Relaxed structures from a DFT study of the reaction Si-O + HCl → Si-Cl + H-O of one molecule with one Si-O bond in organosilicate glass (SiCOH) with two methyl groups to three Si (modelled as Si27C18O45H54)

They can include metastable forms, forms that only their symmetry keeps from distorting, and reference structures, such as a clean host or a free molecule. Many lattices were held, and may come from another functional. Learned potentials proposed many of the starting structures, and made any amorphous part.

A cell of the film after the gas was taken out (18 C, 54 H, 45 O and 27 Si atoms), relaxed in r2SCAN+rVV10:
144
Lattice="12.1381 -0.1756 0.0355 -0.1779 12.2876 0.3125 0.0369 0.3095 12.2571" pbc="T T T"
H 10.845 5.136 0.267
C 4.458 10.586 0.509
H 9.299 3.136 0.609
H 3.996 9.592 0.554
O 1.956 11.821 0.604
C 9.867 2.222 0.795
H 5.457 10.523 0.948
O 4.156 1.028 1.028
H 9.156 1.407 0.972
Si 10.693 9.315 0.976
O 7.125 4.544 1.085
C 11.359 5.18 1.231
O 4.612 6.771 1.228
O 11.752 10.535 1.235
Si 5.553 1.789 1.256
H 12.017 4.309 1.291
H 8.317 8.892 1.324
H 8.653 10.63 1.32
Si 0.169 6.907 1.415
Si 3.375 11.799 1.365
H 10.434 2.368 1.72
O 11.276 7.969 1.66
C 9.027 9.657 1.655
O 6.679 0.726 1.76
H 10.601 5.095 2.017
O 5.452 2.979 2.362
Si 6.554 4.181 2.589
O 1.091 6.735 2.741
H 9.019 9.661 2.747
Si 4.952 6.781 2.8
O 3.15 11.455 2.937
O 5.848 8.091 3.146
O 5.786 5.465 3.213
O 6.439 10.654 3.192
O 8.663 -0.01 3.314
H 8.495 2.848 3.296
O 2.19 9.051 3.321
Si 6.885 12.199 3.416
H 11.48 11.82 3.508
O 3.581 6.811 3.649
C 7.913 3.678 3.707
Si 2.111 7.482 3.734
H 0.567 1.405 3.93
H 8.593 4.518 3.888
Si 2.947 10.295 4.032
H 2.208 2.035 4.119
Si 5.878 9.411 4.07
H 10.937 10.256 4.094
H 0.825 3.13 4.262
H 10.88 5.965 4.335
O 6.31 0.525 4.397
C 11.064 11.306 4.378
C 1.178 2.116 4.487
O 4.386 9.768 4.577
H 7.515 3.354 4.673
H 10.772 7.691 4.702
Si 9.459 12.006 4.918
C 10.888 6.697 5.149
O 1.583 7.364 5.248
H 11.803 11.329 5.184
O 2.128 10.834 5.308
O 9.771 1.146 5.373
O 6.82 9.193 5.362
H 10.018 6.509 5.786
O 4.191 0.123 5.896
Si 5.787 0.35 5.938
O 8.74 10.926 5.9
H 10.129 4.143 6.004
Si 0.314 6.777 6.081
Si 1.138 1.845 6.31
H 5.717 2.738 6.461
O 0.663 5.232 6.462
Si 7.44 10.181 6.518
H 3.783 5.526 6.681
Si 2.674 11.601 6.653
O 1.733 0.403 6.759
Si 10.181 1.836 6.791
C 9.687 3.605 6.847
H 8.605 3.759 6.826
C 6.146 1.848 6.935
O 6.324 11.313 6.895
O 11.784 1.732 6.98
O 2.03 3.018 7.008
H 7.219 1.996 7.08
O 0.196 7.677 7.422
Si 1.705 4.528 7.509
H 8.643 8.414 7.635
C 3.275 5.481 7.65
H 3.71 9.655 7.708
H 10.084 4.052 7.767
H 5.686 1.746 7.924
O 9.436 1.003 7.971
H 3.085 6.508 7.982
C 7.891 9.143 7.955
C 2.994 10.423 8.02
H 7.014 8.595 8.31
H 2.068 9.927 8.327
H 3.955 5.015 8.373
H 8.311 9.72 8.783
O 0.901 4.452 8.922
H 3.4 10.939 8.897
H 9.748 6.89 9.016
Si -0.074 7.886 9
O 11.786 9.305 9.24
Si 9.459 0.374 9.461
H 7.227 4.214 9.577
H 10.862 5.64 9.603
C 10.635 6.711 9.633
H 6.986 11.798 9.594
O 10.112 11.259 9.726
O 1.295 7.499 9.79
H 2.139 1.774 9.993
H 3.388 3.025 10.137
H 7.214 1.009 10.229
H 6.474 7.71 10.237
C 7.558 12.353 10.345
H 8.167 5.445 10.432
Si 11.247 10.315 10.368
O 10.212 1.409 10.457
Si 1.165 3.981 10.454
C 7.738 4.442 10.52
C 2.441 2.665 10.556
H 8.561 3.729 10.631
H 10.379 6.988 10.662
O 0.314 11.405 10.942
O 11.864 3.35 11.1
Si 1.9 6.893 11.155
O 3.484 7.208 11.151
O 1.65 5.302 11.278
C 6.25 7.92 11.286
H 7.553 11.774 11.276
H 6.016 8.984 11.379
H 2.632 2.372 11.591
O 5.233 5.281 11.602
O 10.623 9.449 11.604
Si 11.038 2.078 11.68
H 4.592 11.166 11.708
Si 6.537 4.345 11.905
Si 4.879 6.853 11.892
H 7.161 7.722 11.863
O 6.063 2.788 12.116
O 12.124 1.015 12.254
O 1.177 7.602 12.419
Si 0.455 12.01 12.451

A cell of the film with the gas or its products, at a minimum along the reaction's path (18 C, 1 Cl, 55 H, 45 O and 27 Si atoms), relaxed in r2SCAN+rVV10:
146
Lattice="12.579 0.0609 0.2249 0.062 11.8359 0.0011 0.2299 -0.0009 12.4264" pbc="T T T"
O 0.975 9.939 0.13
H 2.855 4.173 0.273
O 8.232 11.108 0.33
H 7.266 8.178 0.359
C 6.442 8.894 0.442
Si 2.458 9.312 0.354
Si 4.418 11.785 0.544
O 11.842 0.21 0.56
H 11.438 3.093 0.711
H 9.01 5.73 0.72
O 3.477 10.499 0.769
Si 2.172 1.934 1.04
H 5.646 8.443 1.042
C 2.316 3.761 1.131
C 10.915 9.385 1.121
O 3.65 1.27 1.157
H 1.331 4.235 1.189
H 5.954 6.285 1.19
Si 7.031 10.457 1.215
Si 12.289 10.593 1.183
H 5.462 4.587 1.3
O 5.821 11.55 1.308
H 10.622 6.079 1.364
H 1.932 7.143 1.425
H 9.979 9.827 1.464
C 9.673 5.578 1.579
H 9.868 4.504 1.667
H 4.31 5.865 1.698
C 2.428 8.075 1.719
H 11.147 8.516 1.747
C 5.36 5.573 1.769
H 2.872 4.021 2.036
H 3.437 7.831 2.061
O 1.22 1.423 2.243
O 0.167 10.841 2.506
H 8.993 1.708 2.569
H 1.888 8.489 2.579
O 7.602 10.21 2.719
O 8.453 7.74 2.982
Si 8.904 6.188 3.13
Si 0.401 0.433 3.212
O 7.592 5.274 3.486
Si 5.964 5.442 3.498
C 8.802 1.641 3.647
H 2.608 5.276 3.746
H 8.395 0.644 3.837
Si 8.217 9.149 3.783
H 10.558 9.945 3.827
O 11.599 1.217 3.852
H 8.037 2.384 3.894
O 5.279 4.146 4.195
H 0.924 5.531 4.254
O 9.935 6.083 4.396
O 5.62 6.748 4.427
O 1.294 0.149 4.537
Si 10.356 1.973 4.562
O 10.676 3.578 4.573
C 1.956 5.443 4.608
C 9.764 9.762 4.556
H 4.785 1.227 5.042
O 7.115 8.871 4.963
H 2.247 6.4 5.053
H 9.591 10.689 5.112
O 1.719 2.647 5.208
H 6.49 1.597 5.34
H 10.127 9.014 5.271
Si 10.229 4.878 5.436
Si 6.332 7.611 5.599
C 5.471 1.764 5.703
Si 5.148 3.565 5.722
Si 1.49 1.155 5.79
Si 2.141 4.096 5.843
O 10.273 1.515 6.131
O 3.69 3.979 6.336
O 8.9 4.528 6.301
H 12.374 9.263 6.312
O 11.431 5.32 6.427
O 7.418 6.695 6.418
H 1.055 8.013 6.431
H 7.374 11.185 6.432
O 6.261 4.321 6.635
O 5.222 8.112 6.644
O 2.741 0.717 6.703
O 0.175 1.08 6.713
H 5.396 1.327 6.701
Si 7.581 5.162 7.014
O 1.167 4.35 7.134
C 12.733 8.549 7.063
H 11.968 7.783 7.191
H 8.222 0.593 7.301
O 4.115 10.386 7.269
H 8.883 10.764 7.266
C 7.983 11.379 7.323
Si 11.293 1.633 7.386
H 8.559 7.736 7.514
Si 12.161 4.599 7.708
Si 2.972 11.39 7.816
O 11.416 3.157 7.914
Si 4.863 9.087 7.877
O 1.594 10.598 7.961
Cl 9.435 8.259 8.319
Si 0.594 9.397 8.37
O 10.751 0.67 8.56
O 6.184 9.592 8.656
C 7.745 5.171 8.842
Si 6.993 11.009 8.818
O 3.902 8.279 8.879
O 5.896 0.425 9.011
H 4.385 3.092 9.006
O 3.308 0.175 9.249
H 7.722 4.14 9.211
H 8.669 5.642 9.185
C 11.98 5.575 9.245
H 12.498 6.535 9.191
H 2.54 5.552 9.323
H 6.905 5.709 9.296
O 11.883 10.163 9.297
H 10.927 5.768 9.468
O 1.322 8.43 9.461
Si 11.419 11.628 9.787
Si 4.625 0.841 9.937
C 4.436 2.667 10.016
Si 2.775 7.913 9.989
H 12.406 5.016 10.082
O 7.833 10.86 10.197
H 8.505 2.112 10.267
C 2.751 6.093 10.251
O 12.602 0.616 10.437
H 3.5 2.922 10.524
H 5.263 3.151 10.546
H 3.725 5.755 10.624
O 10.273 11.449 10.9
H 1.992 5.813 10.989
C 8.247 1.665 11.233
Si 8.714 11.702 11.267
O 4.863 0.17 11.394
H 7.178 1.82 11.41
O 3.168 8.673 11.368
H 10.889 2.89 11.556
H 12.464 3.685 11.676
Si 12.727 1.26 11.928
H 6.279 9.076 11.861
H 8.791 2.201 12.018
O 1.728 1.428 12.058
C 11.85 2.874 12.079
H 10.995 9.044 12.518

A cell of the film with the gas or its products, at a minimum along the reaction's path (18 C, 1 Cl, 55 H, 45 O and 27 Si atoms), relaxed in r2SCAN+rVV10:
146
Lattice="12.579 0.0609 0.2249 0.062 11.8359 0.0011 0.2299 -0.0009 12.4264" pbc="T T T"
O 0.943 9.7 0.101
H 2.929 4.233 0.285
H 7.367 8.21 0.327
H 10.648 8.953 0.257
Si 2.487 9.235 0.308
O 8.194 11.21 0.279
O 11.931 0.083 0.415
C 6.511 8.891 0.388
Si 4.37 11.777 0.462
H 8.969 5.933 0.633
O 3.381 10.529 0.69
Si 2.18 1.992 0.967
H 5.73 8.414 0.989
O 3.642 1.292 1.055
H 11.569 2.991 1.073
C 2.341 3.811 1.104
H 1.357 4.29 1.113
H 5.97 6.192 1.105
Si 12.326 10.503 1.134
H 10.598 6.28 1.222
C 10.866 9.412 1.225
Si 7.023 10.485 1.153
O 5.761 11.518 1.235
H 5.513 4.49 1.286
H 2.148 7.053 1.418
H 9.893 4.673 1.467
C 9.672 5.745 1.452
H 9.982 9.976 1.528
C 5.398 5.49 1.719
H 4.344 5.763 1.653
C 2.596 8.017 1.685
H 2.843 4.051 2.046
H 3.629 7.841 1.998
H 11.041 8.612 1.952
O 1.218 1.459 2.152
H 9.047 1.858 2.435
O 0.277 10.825 2.414
H 2.058 8.409 2.555
O 7.605 10.266 2.654
O 8.497 7.808 3.016
Si 0.459 0.422 3.119
Si 8.959 6.254 3.066
O 7.658 5.322 3.407
Si 6.028 5.457 3.444
C 8.853 1.702 3.503
H 8.448 0.692 3.613
O 11.631 1.159 3.755
H 8.087 2.422 3.809
H 2.777 5.381 3.796
Si 8.192 9.23 3.758
H 10.511 10.079 3.855
H 1.03 5.402 4.126
O 5.401 4.18 4.227
O 10.048 6.062 4.273
O 5.642 6.803 4.296
O 1.384 0.153 4.421
Si 10.403 1.959 4.447
O 10.786 3.55 4.502
C 2.023 5.431 4.586
C 9.708 9.877 4.567
O 7.036 8.968 4.887
H 4.924 1.296 5.053
O 1.929 2.612 5.143
H 2.142 6.4 5.082
H 9.515 10.79 5.137
Si 10.313 4.866 5.332
H 10.065 9.115 5.269
H 6.613 1.647 5.453
Si 6.36 7.632 5.497
Si 1.585 1.131 5.691
C 5.575 1.821 5.758
Si 5.261 3.625 5.763
Si 2.246 4.075 5.807
O 10.283 1.463 6.005
O 8.961 4.527 6.164
O 7.515 6.719 6.178
O 3.783 4.032 6.347
O 11.495 5.304 6.358
H 7.362 11.061 6.415
O 0.223 1.119 6.542
H 0.295 7.833 6.597
O 5.269 8.015 6.615
H 11.826 9.304 6.641
O 2.758 0.597 6.657
H 5.439 1.377 6.746
O 6.357 4.384 6.694
Si 7.703 5.262 6.9
O 1.207 4.258 7.06
Si 11.328 1.595 7.236
O 3.996 10.193 7.234
H 8.388 0.296 7.318
H 8.741 10.386 7.297
C 7.961 11.154 7.327
C 12.2 8.568 7.361
Si 12.202 4.532 7.624
H 11.35 7.978 7.716
O 11.411 3.108 7.795
O 1.453 10.529 7.846
Si 2.89 11.247 7.754
Si 4.818 8.943 7.851
O 10.828 0.572 8.379
Si 0.481 9.405 8.484
C 8.022 5.469 8.693
O 6.083 9.507 8.688
H 4.096 2.918 8.804
O 3.872 8.075 8.82
Si 6.899 10.923 8.795
O 5.789 0.339 8.896
H 8.86 6.151 8.857
H 8.256 4.51 9.165
C 12.044 5.426 9.213
H 7.145 5.895 9.194
H 12.529 6.404 9.212
O 3.275 11.82 9.213
H 2.427 5.463 9.4
H 10.997 5.56 9.494
O 1.32 8.42 9.462
O 11.931 10.266 9.609
Si 4.519 0.744 9.834
C 4.265 2.562 9.827
Si 11.384 11.793 9.79
H 12.525 4.821 9.988
Si 2.757 7.835 9.975
H 8.011 2.126 10.12
H 5.127 3.101 10.233
H 10.651 9.084 10.154
O 7.735 10.872 10.184
C 2.649 6.032 10.309
O 12.481 0.92 10.387
H 3.378 2.821 10.414
Cl 9.752 8.166 10.38
H 3.613 5.679 10.694
O 10.145 11.71 10.803
C 7.952 1.73 11.14
H 1.881 5.805 11.055
Si 8.576 11.81 11.206
O 4.818 0.141 11.31
O 3.224 8.632 11.312
H 6.913 1.808 11.474
H 8.554 2.371 11.791
H 6.356 9.04 11.8
H 12.053 3.729 11.909
Si 12.69 1.333 11.953
O 1.703 1.538 11.98
H 10.655 2.683 12.184
C 11.714 2.823 12.419

A cell of the film with the gas or its products, at a minimum along the reaction's path (18 C, 1 Cl, 55 H, 45 O and 27 Si atoms), relaxed in r2SCAN+rVV10:
146
Lattice="12.579 0.0609 0.2249 0.062 11.8359 0.0011 0.2299 -0.0009 12.4264" pbc="T T T"
H 3.209 4.115 0.203
C 6.405 8.818 0.183
Si 2.357 9.359 0.227
O 8.278 10.92 0.165
H 7.161 8.03 0.268
H 9.074 1.921 0.406
Si 4.356 11.729 0.427
O 11.81 0.421 0.472
H 5.469 8.446 0.604
H 9.483 6.007 0.661
O 3.525 10.374 0.71
H 11.666 3.309 0.891
Si 2.251 2.01 1.028
C 11.005 9.504 0.955
Si 6.994 10.365 0.988
Si 12.313 10.783 1.015
O 5.85 11.526 0.999
C 2.676 3.797 1.104
O 3.609 1.138 1.199
H 1.788 4.427 1.221
H 1.163 7.476 1.232
H 10.034 9.888 1.265
C 2.015 8.1 1.526
H 10.022 4.614 1.609
C 9.965 5.705 1.596
H 10.986 6.098 1.597
H 11.28 8.672 1.612
H 2.871 7.439 1.678
H 3.335 3.971 1.962
H 4.861 6.392 2.065
O 1.196 1.643 2.203
O 0.215 10.994 2.334
H 1.774 8.573 2.484
O 7.48 10.168 2.525
H 8.917 1.182 2.66
H 5.674 7.814 2.739
O 8.621 7.846 2.924
C 5.169 6.88 2.996
Si 0.406 0.56 3.1
O 7.623 5.403 3.146
Si 9.008 6.274 3.052
H 10.346 10.613 3.514
H 8.098 2.439 3.602
H 4.269 7.132 3.565
Si 8.267 9.278 3.616
C 8.743 1.556 3.675
H 2.66 5.264 3.713
O 11.585 1.29 3.764
Si 6.258 5.767 3.967
H 8.196 0.78 4.216
H 0.98 5.495 4.247
H 4.234 1.562 4.258
H 5.992 1.562 4.289
O 5.457 4.42 4.347
C 9.787 10.071 4.28
O 1.309 0.2 4.395
O 9.846 6.097 4.445
Si 10.325 1.98 4.511
O 10.562 3.595 4.528
C 2.02 5.425 4.584
H 10.444 9.292 4.682
O 7.2 9.026 4.838
C 5.102 1.712 4.908
H 2.293 6.389 5.03
H 9.555 10.765 5.093
O 1.731 2.65 5.19
O 6.745 6.485 5.358
Si 10.14 4.866 5.454
Si 5.16 3.41 5.604
H 5.083 0.943 5.682
Si 1.528 1.13 5.695
Si 2.202 4.081 5.825
Si 6.993 7.931 5.999
O 10.313 1.496 6.075
O 3.752 3.901 6.307
O 8.836 4.509 6.335
O 11.399 5.272 6.397
H 0.291 7.955 6.367
H 7.125 11.049 6.453
O 2.794 0.628 6.552
O 0.231 1.004 6.637
H 11.709 9.351 6.623
O 6.367 3.534 6.677
H 7.819 0.728 6.939
O 5.77 8.295 6.951
O 1.206 4.385 7.092
Cl 8.723 7.956 7.12
C 12.217 8.605 7.244
O 4.267 10.387 7.246
C 7.726 11.524 7.238
Si 11.358 1.586 7.307
H 8.702 11.031 7.269
Si 7.657 4.172 7.422
H 11.457 7.933 7.647
O 1.668 10.376 7.6
Si 12.188 4.572 7.652
Si 2.985 11.288 7.653
O 11.509 3.1 7.848
Si 5.054 9.222 8.055
O 7.132 5.511 8.195
H 8.674 2.063 8.288
H 7.74 6.25 8.315
Si 0.598 9.399 8.325
O 10.813 0.603 8.46
C 8.295 3.004 8.688
O 5.646 0.716 8.929
H 3.982 3.126 8.882
O 4.03 8.316 8.885
Si 6.863 11.405 8.856
O 6.155 9.924 9.013
O 3.105 0.078 9.129
H 9.113 3.482 9.238
H 2.634 5.535 9.182
C 11.957 5.523 9.201
H 12.502 6.469 9.194
O 1.396 8.344 9.269
H 7.491 2.772 9.393
H 10.894 5.734 9.37
O 12.198 10.353 9.491
Si 4.311 0.924 9.842
Si 11.515 11.775 9.797
C 3.953 2.721 9.9
Si 2.829 7.881 9.888
H 12.32 4.936 10.048
C 2.848 6.061 10.117
O 7.827 11.589 10.131
H 2.973 2.935 10.328
O 12.54 0.993 10.398
H 4.715 3.252 10.482
H 3.834 5.736 10.463
O 10.327 11.519 10.843
H 2.105 5.75 10.86
H 8.912 2.549 11.22
Si 8.775 0.069 11.347
O 4.591 0.229 11.279
O 3.081 8.646 11.29
H 6.466 9.011 11.542
H 11.025 3.327 11.775
Si 12.745 1.524 11.924
H 12.672 3.97 11.881
O 1.763 1.577 12.041
C 8.647 1.798 11.964
C 12.004 3.179 12.235
H 7.621 1.994 12.297
O 1.242 10.224 12.341
H 11.126 9.125 12.36

A cell of the film after the reaction (18 C, 1 Cl, 55 H, 45 O and 27 Si atoms), relaxed in r2SCAN+rVV10:
146
Lattice="12.579 0.0609 0.2249 0.062 11.8359 0.0011 0.2299 -0.0009 12.4264" pbc="T T T"
H 3.177 4.102 0.211
C 6.434 8.791 0.174
O 8.314 10.891 0.178
H 7.174 7.994 0.303
Si 2.365 9.352 0.252
H 9.173 1.869 0.403
Si 4.358 11.697 0.414
O 11.797 0.406 0.488
H 5.476 8.441 0.563
H 9.517 6.053 0.676
O 3.535 10.352 0.768
O 5.871 11.511 0.938
H 11.707 3.297 1.02
C 11.029 9.465 0.951
Si 7.01 10.345 0.975
Si 12.311 10.769 1.025
Si 2.27 1.985 1.052
C 2.684 3.775 1.132
O 3.644 1.13 1.177
H 1.14 7.461 1.196
H 1.798 4.397 1.289
H 10.049 9.828 1.258
C 1.994 8.068 1.52
H 10.01 4.632 1.608
C 9.975 5.725 1.615
H 11.005 6.094 1.641
H 11.319 8.64 1.611
H 2.84 7.394 1.669
H 3.378 3.95 1.962
H 4.872 6.48 2.047
O 1.253 1.593 2.251
O 0.185 10.982 2.351
H 1.742 8.52 2.486
O 7.45 10.165 2.53
H 5.678 7.886 2.759
H 8.538 2.304 2.91
O 8.624 7.861 2.946
C 5.173 6.946 2.991
Si 0.357 0.558 3.105
O 7.609 5.427 3.124
Si 9.004 6.286 3.063
H 10.328 10.615 3.506
H 8.469 0.667 3.584
O 11.526 1.344 3.643
H 4.268 7.183 3.559
Si 8.246 9.29 3.631
H 2.676 5.231 3.69
C 8.679 1.712 3.821
Si 6.245 5.798 3.94
H 5.823 1.622 3.982
H 4.07 1.629 4.113
H 0.981 5.447 4.18
O 5.408 4.464 4.285
C 9.755 10.108 4.286
O 1.148 0.185 4.464
Si 10.343 2.011 4.529
H 7.935 2.056 4.548
C 2.013 5.391 4.544
O 9.821 6.092 4.464
O 10.609 3.616 4.617
C 4.995 1.735 4.689
H 10.403 9.343 4.729
O 7.179 9.023 4.854
H 2.265 6.361 4.988
H 9.516 10.835 5.068
O 1.715 2.616 5.204
H 5.038 0.916 5.41
O 6.733 6.47 5.357
Si 5.123 3.385 5.485
Si 10.116 4.889 5.505
Si 1.52 1.103 5.734
Si 2.185 4.063 5.803
Si 7.045 7.909 6.01
O 10.441 1.427 6.054
O 3.75 3.883 6.261
O 8.791 4.506 6.344
O 2.844 0.549 6.467
O 6.375 3.42 6.517
O 11.35 5.334 6.466
H 0.167 7.872 6.451
H 7.135 11.165 6.453
H 11.636 9.31 6.715
O 0.321 1.025 6.807
H 7.975 0.732 7.027
O 5.827 8.196 7.012
O 1.191 4.396 7.062
Cl 8.778 7.9 7.072
O 4.346 10.33 7.201
Si 11.402 1.588 7.343
C 12.163 8.58 7.34
H 8.697 10.945 7.269
C 7.775 11.534 7.264
Si 7.56 4.15 7.368
O 1.741 10.269 7.494
Si 3.038 11.212 7.573
Si 12.18 4.592 7.669
H 6.209 5.939 7.748
O 11.485 3.122 7.832
H 11.411 7.96 7.832
O 6.945 5.453 8.136
Si 5.113 9.19 8.065
Si 0.648 9.397 8.317
H 8.733 2.199 8.386
O 10.806 0.63 8.495
C 8.208 3.095 8.722
O 5.659 0.687 8.948
H 3.953 3.06 8.867
O 4.074 8.31 8.91
Si 6.898 11.399 8.872
O 6.206 9.909 9.013
O 3.181 11.839 9.056
H 2.677 5.538 9.214
H 8.916 3.692 9.307
C 12.014 5.491 9.257
H 12.577 6.427 9.268
O 1.438 8.352 9.281
H 7.391 2.787 9.38
H 10.961 5.714 9.464
O 12.339 10.444 9.474
Si 4.289 0.857 9.818
Si 11.548 11.797 9.811
C 3.903 2.649 9.882
Si 2.864 7.891 9.911
H 12.391 4.862 10.068
C 2.887 6.07 10.148
O 7.85 11.585 10.154
H 2.909 2.847 10.286
O 12.497 1.072 10.441
H 4.642 3.184 10.488
H 3.87 5.747 10.505
O 10.365 11.422 10.831
H 2.14 5.76 10.887
H 9.083 2.485 11.191
O 4.522 0.146 11.255
O 3.109 8.661 11.311
Si 8.892 11.86 11.354
H 6.543 8.968 11.524
C 8.764 1.764 11.946
H 11.045 3.386 11.918
Si 12.731 1.543 11.979
H 12.706 3.989 12.02
O 1.754 1.563 12.079
H 7.739 2.014 12.243
C 12.026 3.2 12.358
H 11.161 9.083 12.356
O 1.26 10.232 12.366

A cell of the film after the gas was taken out (18 C, 54 H, 45 O and 27 Si atoms), relaxed in r2SCAN+rVV10:
144
Lattice="12.579 0.0609 0.2249 0.062 11.8359 0.0011 0.2299 -0.0009 12.4264" pbc="T T T"
O 0.946 9.6 0.172
H 7.385 8.248 0.251
Si 2.515 9.222 0.348
O 8.164 11.249 0.28
O 12.039 0.068 0.363
H 2.9 4.301 0.421
C 6.515 8.905 0.361
Si 4.354 11.788 0.471
H 9.044 5.912 0.681
O 3.332 10.571 0.721
O 3.656 1.329 1.035
Si 2.189 2.024 0.993
H 5.774 8.388 0.978
H 6.018 6.142 1.137
C 10.815 9.463 1.083
Si 7.01 10.495 1.149
Si 12.328 10.487 1.111
H 11.61 2.959 1.235
C 2.336 3.833 1.232
H 1.346 4.298 1.282
H 5.546 4.443 1.323
H 10.669 6.229 1.308
O 5.736 11.51 1.256
H 9.946 10.037 1.407
H 9.926 4.641 1.542
C 9.726 5.716 1.516
H 2.282 7.033 1.462
H 4.387 5.73 1.682
C 2.706 8.01 1.721
H 10.924 8.589 1.731
C 5.438 5.446 1.751
H 3.749 7.866 2.015
O 1.233 1.406 2.14
H 2.853 4.035 2.175
O 0.202 10.813 2.418
H 9.02 1.882 2.479
H 2.171 8.385 2.602
O 7.601 10.25 2.643
O 8.502 7.792 3.022
Si 0.435 0.406 3.115
Si 8.984 6.245 3.111
O 7.692 5.3 3.448
C 8.842 1.713 3.548
Si 6.061 5.428 3.478
H 8.444 0.699 3.652
O 11.628 1.193 3.742
Si 8.194 9.223 3.751
H 10.504 10.076 3.795
H 8.076 2.425 3.871
H 2.839 5.418 3.882
H 1.08 5.365 4.138
O 5.439 4.16 4.28
O 10.06 6.078 4.334
O 5.667 6.785 4.309
O 1.349 0.137 4.424
Si 10.405 1.967 4.472
O 10.778 3.56 4.542
C 9.722 9.874 4.532
C 2.051 5.418 4.64
O 7.041 8.965 4.886
H 5.003 1.284 5.129
H 9.544 10.788 5.105
O 1.944 2.59 5.167
H 2.11 6.378 5.164
H 10.104 9.113 5.222
Si 10.333 4.876 5.385
Si 6.378 7.625 5.505
H 6.682 1.652 5.555
Si 1.587 1.104 5.697
C 5.638 1.822 5.839
Si 5.299 3.621 5.821
Si 2.271 4.045 5.845
O 10.311 1.446 6.022
O 8.995 4.548 6.244
O 7.549 6.732 6.187
O 3.808 3.999 6.388
O 11.537 5.301 6.391
H 7.373 11.047 6.415
O 2.777 0.548 6.631
O 0.245 1.101 6.58
O 5.287 7.981 6.633
O 6.38 4.412 6.749
H 5.489 1.383 6.828
Si 7.725 5.295 6.947
H 12.664 7.936 6.918
H 11.638 9.373 6.862
O 1.234 4.227 7.1
O 4.07 10.188 7.235
H 8.412 0.268 7.319
Si 11.345 1.578 7.264
H 8.763 10.361 7.271
C 7.983 11.128 7.32
C 12.069 8.619 7.531
Si 12.229 4.513 7.656
Si 2.923 11.206 7.736
O 11.424 3.098 7.809
O 1.513 10.441 7.815
Si 4.853 8.921 7.866
H 11.244 8.049 7.968
O 10.836 0.562 8.408
Si 0.491 9.433 8.573
C 8.021 5.559 8.742
O 6.133 9.461 8.7
H 4.153 2.89 8.798
O 3.889 8.084 8.844
Si 6.939 10.883 8.801
O 5.823 0.289 8.925
H 8.804 6.306 8.903
H 8.322 4.631 9.239
C 12.059 5.413 9.244
H 7.109 5.925 9.226
H 12.569 6.378 9.249
O 3.292 11.802 9.195
H 2.474 5.464 9.452
H 11.005 5.567 9.494
O 1.339 8.41 9.511
O 12.078 10.386 9.734
Si 4.537 0.71 9.834
C 4.305 2.531 9.823
Si 11.415 11.853 9.847
H 7.947 2.087 10.048
H 12.503 4.797 10.034
Si 2.785 7.844 10.011
H 5.168 3.06 10.24
O 7.808 10.823 10.174
O 12.434 1.097 10.406
H 3.414 2.8 10.399
C 2.691 6.04 10.357
H 3.654 5.694 10.749
O 10.167 11.761 10.853
C 7.924 1.725 11.082
H 1.92 5.813 11.102
Si 8.587 11.819 11.198
O 4.812 0.107 11.316
O 3.263 8.65 11.342
H 6.898 1.807 11.449
H 8.546 2.391 11.689
H 6.314 9.065 11.793
Si 12.701 1.403 11.985
O 1.71 1.66 11.982
H 11.913 3.752 12.076
H 10.617 2.602 12.435
H 10.854 9.116 12.487
C 11.68 2.813 12.587
